Relaxed structures from a DFT study of Si on Mo's site in a stack of amorphous Al2O3 between Mo(110) electrodes

They can include metastable forms and reference structures, such as a clean host or a free molecule. Learned potentials proposed many of the starting structures, and made any amorphous part.

A periodic cell (Al66Mo79O99Si), relaxed in r2SCAN:
245
Lattice="10.3305 0 0 -0.961 10.8722 0 0.2817 -0.5914 27.2371" pbc="T T T"
Mo 1.245 0.755 0.02
Mo 8.726 4.212 0.024
Mo 0.808 6.168 0.049
Mo 3.174 8.232 0
Mo 5.44 10.569 0.038
Mo 8.923 1.438 0.06
Mo 3.626 2.837 0.067
Mo 6.079 4.974 0.087
Mo 8.527 6.866 0.055
Mo 6.998 8.654 2.12
Mo 1.745 9.983 2.144
Mo 7.75 0.509 2.183
Mo 5.08 1.189 2.181
Mo 2.463 1.837 2.157
Mo -0.161 2.519 2.197
Mo 7.493 3.185 2.201
Mo 4.862 3.901 2.171
Mo 2.233 4.544 2.179
Mo -0.376 5.187 2.187
Mo 7.278 5.952 2.208
Mo 4.602 6.606 2.194
Mo 1.974 7.242 2.175
Mo -0.653 7.937 2.195
Mo 4.356 9.341 2.153
Mo -0.884 10.659 2.193
Mo 3.894 0.144 4.401
Mo 1.269 0.789 4.41
Mo 8.938 1.493 4.418
Mo 6.306 2.172 4.416
Mo 3.648 2.848 4.412
Mo 1.021 3.506 4.391
Mo 8.706 4.209 4.425
Mo 6.055 4.89 4.426
Mo 3.421 5.562 4.41
Mo 0.776 6.247 4.406
Mo 8.449 6.938 4.365
Mo 5.802 7.626 4.401
Mo 3.172 8.299 4.418
Mo 0.553 8.949 4.407
Mo 8.208 9.655 4.399
Mo 5.576 10.331 4.388
Mo 5.124 1.123 6.625
Mo 2.224 4.579 6.632
Mo 9.909 5.224 6.577
Mo 7.233 5.898 6.612
Mo 4.62 6.627 6.624
Mo 9.654 7.979 6.615
Mo 6.991 8.646 6.6
Mo 4.361 9.305 6.639
Mo -0.885 10.679 6.589
Mo 7.771 0.468 6.672
Mo 2.459 1.837 6.67
Mo 10.155 2.517 6.66
Mo 7.525 3.212 6.654
Mo 4.875 3.856 6.682
Mo 1.964 7.262 6.656
Mo 1.738 9.966 6.677
Mo 3.346 5.464 8.74
Mo 8.462 6.938 8.666
Si 8.22 9.659 8.707
Mo 3.863 0.079 8.796
Mo 9.104 1.449 8.773
Mo 3.677 2.749 8.79
Mo 0.956 3.689 8.845
Mo 8.747 4.26 8.814
Mo 5.757 7.563 8.762
Mo 0.457 9.007 8.785
Mo 1.267 0.723 8.916
Mo 6.244 2.076 8.94
Mo 5.964 4.917 8.876
Mo 0.654 6.301 8.913
Mo 3.114 8.138 8.864
Mo 5.638 10.379 8.92
O 7.178 3.661 9.981
O 9.778 3.073 10.226
O 2.69 4.018 10.232
O 1.342 7.691 10.409
O 4.39 7.675 10.721
Al 4.819 1.365 11.038
Al 9.376 10.375 11.045
O 2.91 10.572 11.006
O 1.062 0.97 11.077
Al 4.378 9.452 11.097
O 5.449 4.877 11.235
Al 8.494 6.517 11.162
Al 7.472 0.604 11.283
Al 5.367 6.539 11.633
Al 6.816 3.84 11.712
O 3.374 1.915 11.938
Al 2.593 3.453 11.892
Al 2.442 0.269 11.973
Al 9.622 3.277 11.989
O 8.448 4.782 12.029
O 7.025 7.065 12.025
O 8.076 2.239 12.084
Al 0.75 7.903 12.096
O 0.324 9.615 12.134
O 8.932 -0.232 12.151
O 5.896 0.871 12.499
O 0.943 3.705 12.547
O 9.651 6.925 12.499
O 4.044 9.336 12.884
O 6.276 3.455 13.408
O 3.258 4.141 13.407
O 4.959 6.875 13.351
O 1.866 7.557 13.52
Al 9.014 5.487 13.638
O 3.007 0.121 13.701
Al 4.837 0.073 13.705
Al 7.616 2.358 13.841
Al 6.706 7.331 13.76
Al 3.629 7.935 13.804
Al 7.943 10.329 13.898
O 9.035 3.445 14.078
O 7.041 8.921 14.219
Al 4.757 3.73 14.301
Al 1.627 4.319 14.257
O 0.199 5.51 14.496
O 7.63 6.045 14.596
O 7.867 0.798 14.651
O 10.454 -0.271 14.84
Al 1.919 -0.155 15.057
Al 1.228 6.825 15.09
O 4.584 2.222 15.155
O 1.053 3.092 15.331
O 4.451 10.454 15.272
O 5.195 5.088 15.368
O 2.458 5.591 15.392
O 3.834 7.875 15.566
Al 9.639 3.438 15.84
O 1.688 9.315 15.858
Al 6.969 -0.058 16.078
Al 3.976 6.155 16.053
Al 6.815 5.334 16.202
O 2.092 1.097 16.276
O 7.893 3.812 16.319
Al 3.757 1.619 16.548
Al 9.902 -0.005 16.555
Al 3.56 9.46 16.595
O 7.483 9.922 16.648
O 0.488 7.096 16.691
O 9.797 1.768 16.895
Al 1.397 2.657 17.123
O 6.733 6.897 17.065
O 6.823 1.248 17.269
O 0.246 4.181 17.28
Al 0.874 8.685 17.39
O 4.293 0.271 17.503
O 5.229 9.542 17.513
Al 6.752 8.544 17.614
O -0.283 10.014 17.565
O 3.162 2.878 17.695
Al 6.928 2.952 17.731
O 5.987 4.419 17.713
O 4.043 6.241 17.752
Al 0.427 5.768 17.938
O 2.635 8.696 18.079
Al 5.75 0.309 18.602
Al 9.53 1.937 18.688
O 8.289 3.161 18.936
Al 5.313 5.571 18.882
O 1.756 6.216 19.018
Al 3.269 7.23 19.008
O 0.869 2.346 19.066
O 9.393 0.285 19.187
O 5.598 2.2 19.2
O 9.528 5.962 19.164
O 0.377 8.45 19.186
Al 3.997 2.974 19.259
O 7.359 8.601 19.298
Al -0.546 9.958 19.432
Al 2.218 9.677 19.631
Al 8.395 4.776 19.7
O 3.973 4.63 19.843
O 4.962 7.199 19.767
O 3.778 10.323 19.922
O 1.896 -0.043 20.009
O 6.948 0.321 20.014
O 6.72 5.267 20.064
Al 0.828 7.066 20.326
Al 7.416 10.174 20.371
Al 1.596 1.629 20.514
Al 6.465 7.666 20.63
O 2.375 8.193 20.59
O 3.272 2.133 20.67
Al 6.53 1.887 20.887
O 9.055 9.854 21.146
O 9.122 4.6 21.352
Al 3.227 5.053 21.417
Al 4.741 10.102 21.392
O 8.132 2.032 21.498
O 6.298 9.223 21.459
O 5.651 3.313 21.602
O -0.346 7.484 21.624
O 1.923 6.167 21.677
Al 6.179 5.006 21.91
O 7.289 6.648 21.94
O 0.585 2.058 21.955
O 5.426 0.875 22.143
Al 9.356 3 22.121
O 4.611 5.872 22.137
Al 4.209 2.45 22.246
Al 8.992 6.176 22.152
Al 2.648 7.745 22.373
O 3.914 8.984 22.494
O 2.937 3.751 22.563
Al -0.449 9.092 22.587
O 1.386 -0.263 23.422
O 1.228 8.329 23.488
O 8.4 8.901 23.642
Al 0.687 1.335 23.659
O 9.268 3.513 23.799
O 6.169 4.742 23.751
O 8.921 6.17 23.893
O 4.39 2.192 24.009
Al 4.787 5.999 23.952
O 5.857 7.433 24.006
O 5.758 10.252 23.98
Al 5.499 0.731 24.076
O 9.301 0.968 24.053
O 3.328 7.16 24.068
Al 7.601 7.35 24.159
Al 4.618 8.8 24.198
Al 7.488 10.305 24.244
Al 2.373 3.961 24.266
O 1.163 5.319 24.425
O 6.729 1.983 24.699
O 1.482 2.506 24.706
Al 1.514 9.837 24.716
O 3.317 10.266 24.685
Al 5.484 3.44 24.854
O 3.905 4.681 24.895
Al 9.745 4.899 24.907
Al 1.673 7.034 24.881
Al 8.469 2.376 24.972
O 7.741 7.456 25.95
O 4.93 8.473 26.019
O 7.5 10.174 26
Mo 1.269 2.827 27.05
Mo 4.138 -0.337 27.087
Mo 3.739 5.007 27.117
Mo 0.857 8.403 27.138
Mo 6.551 1.726 27.159
Mo 6.079 7.05 27.198
Mo 8.583 8.967 27.228
